Relaxed crystal structures

LaN (I4mm), relaxed in r2SCAN:
{"group": "I4mm", "cell": {"a": 3.687, "c": 5.531}, "sites": [["La", "2a", 0, 0, 0], ["N", "2a", 0, 0, 0.5545]]}

La3AsN2 (Pmmn), relaxed in r2SCAN:
{"group": "Pmmn", "origin": 2, "cell": {"a": 4.143, "b": 12.557, "c": 5.374}, "sites": [["La", "2a", 0.25, 0.25, 0.2564], ["La", "4e", 0.25, 0.0451, 0.7554], ["As", "2b", 0.25, 0.75, 0.3004], ["N", "4e", 0.25, 0.0589, 0.2003]]}
